Relaxed structures: FrRhF6

In FrRhF6, one F atom in 18 was replaced by O, S or Cl. All runs used one cell of 24 atoms, in which the atoms and the lattice relaxed.

FrRhF6 (R-3), spin-polarized, relaxed in HSE06:
{"group": "R-3", "cell": {"a": 8.228, "c": 8.283}, "sites": [["F", "18f", 0.0731, 0.2095, 0.6287], ["Fr", "3a", 0, 0, 0], ["Rh", "3b", 0, 0, 0.5]]}

O substituting for F in FrRhF6 (R-3), 1 in 18, spin-polarized, relaxed in r2SCAN:
24
Lattice="-3.9645 6.8742 0.0077 3.9317 6.8553 -0.0043 0.0119 -0.0019 -8.1034" pbc="T T T"
F -0.984 5.707 -7.869
F -0.48 3.118 -7.799
F 1.515 4.866 -7.786
Rh 0.002 4.572 -6.74
F -1.512 4.273 -5.696
F 0.49 6.025 -5.681
F 0.979 3.428 -5.605
Fr -0.099 9.197 -5.371
F -2.456 7.169 -5.16
F -0.501 12.293 -5.178
O 2.963 7.979 -5.15
Rh 3.903 6.903 -4.124
F 0.492 1.449 -2.986
F -2.969 5.752 -2.981
F 2.442 6.556 -2.999
Fr -0.079 4.598 -2.693
F -0.513 7.7 -2.384
F 1.469 9.435 -2.45
F -1.03 10.3 -2.361
Rh -0.01 9.145 -1.32
F 1.006 7.99 -0.271
F 0.493 10.59 -0.254
F -1.487 8.847 -0.193
Fr -3.891 6.841 -0.102

O substituting for F in FrRhF6 (R-3), 1 in 18, spin-polarized, relaxed in PBEsol:
24
Lattice="-3.9876 6.9211 0.0109 3.9949 6.9253 0.0013 0.0096 -0.0071 -8.0466" pbc="T T T"
F -0.368 3.138 -7.811
F 1.477 5.006 -7.81
F -1.06 5.672 -7.818
Rh 0.013 4.606 -6.72
F 1.083 3.54 -5.617
F -1.451 4.203 -5.633
F 0.398 6.077 -5.631
Fr -0.016 9.242 -5.331
F -2.502 7.327 -5.103
O 2.944 7.956 -5.089
F -0.341 12.362 -5.106
Rh 3.969 6.961 -4.062
F 0.376 1.478 -2.929
F -2.902 5.883 -2.913
F 2.54 6.506 -2.931
Fr -0.032 4.636 -2.698
F -0.378 7.764 -2.401
F 1.465 9.623 -2.408
F -1.081 10.286 -2.395
Rh 0.006 9.227 -1.309
F 1.088 8.164 -0.216
F -1.451 8.825 -0.209
F 0.39 10.691 -0.214
Fr -3.969 6.902 -0.034

S substituting for F in FrRhF6 (R-3), 1 in 18, spin-polarized, relaxed in r2SCAN:
24
Lattice="-4.2994 7.0308 -0.1223 3.8231 6.7529 0.0569 -0.1726 0.0332 -8.1495" pbc="T T T"
F -1.759 8.778 -8.062
F -1.28 5.78 -8.046
F -0.655 3.208 -7.911
F 1.21 4.986 -7.81
Rh -0.336 4.703 -6.83
F -1.875 4.397 -5.848
F 0.006 6.191 -5.743
F 0.596 3.609 -5.596
F -2.999 7.294 -5.64
F -1.207 12.371 -5.417
S 2.438 8.151 -5.294
Fr -0.929 9.432 -5.109
Rh 3.706 6.779 -4.236
F -3.283 5.796 -3.415
F 0.589 1.403 -3.19
F 2.364 6.417 -2.947
Fr -0.331 4.703 -2.755
F 1.095 9.472 -2.456
F -0.885 7.726 -2.282
F -1.375 10.299 -2.002
Rh -0.237 9.103 -1.17
Fr -4.016 6.805 -0.488
F 0.906 7.923 -0.344
F 0.382 10.491 -0.063

Cl substituting for F in FrRhF6 (R-3), 1 in 18, spin-polarized, relaxed in r2SCAN:
24
Lattice="-4.1853 6.909 -0.2306 3.9796 6.7898 -0.2994 0.0717 0.3097 -8.1673" pbc="T T T"
F 0.446 10.75 -8.495
F -1.05 5.978 -8.202
F -0.377 3.427 -8.107
F 1.466 5.232 -8.074
Rh -0.037 4.91 -7.029
F -1.54 4.576 -5.992
F 0.981 3.84 -5.852
F 0.315 6.384 -5.945
F -0.695 12.521 -5.91
Fr -0.419 9.511 -5.613
Cl 2.91 8.474 -5.549
F -2.605 7.358 -5.445
Rh -4.103 7.029 -4.382
F -3.122 5.682 -3.44
F 2.6 6.505 -3.358
F 0.688 1.4 -2.916
Fr -0.09 4.687 -2.917
F -0.559 7.788 -2.834
F 1.355 9.59 -2.658
F -1.177 10.344 -2.469
Rh -0.09 9.114 -1.58
F 0.999 7.898 -0.697
Fr -0.105 13.509 -0.708
F -1.548 8.656 -0.509

Cl substituting for F in FrRhF6 (R-3), 1 in 18, spin-polarized, relaxed in HSE06:
24
Lattice="-4.397 7.1157 -0.0991 4.2021 7.0081 -0.058 -0.0391 0.0863 -8.4011" pbc="T T T"
F -1.155 5.755 -8.325
F -0.158 3.332 -8.195
F 1.407 5.401 -7.97
Rh -0.087 4.839 -7.093
F -1.586 4.281 -6.216
F -0.023 6.342 -5.985
F 0.972 3.913 -5.855
Fr -0.533 9.62 -5.685
F -0.383 12.698 -5.508
Cl 2.839 8.239 -5.421
F -2.936 7.7 -5.239
Rh -4.375 7.112 -4.249
F -3.171 6.073 -3.214
F 2.856 6.347 -3.172
F 0.27 1.409 -2.946
Fr -0.299 4.731 -2.888
F -0.427 7.967 -2.65
F 1.195 10.012 -2.643
F -1.368 10.378 -2.395
Rh -0.129 9.394 -1.484
F 1.104 8.416 -0.571
F -1.463 8.784 -0.322
F 0.16 10.831 -0.318
Fr -4.098 7.009 -0.197
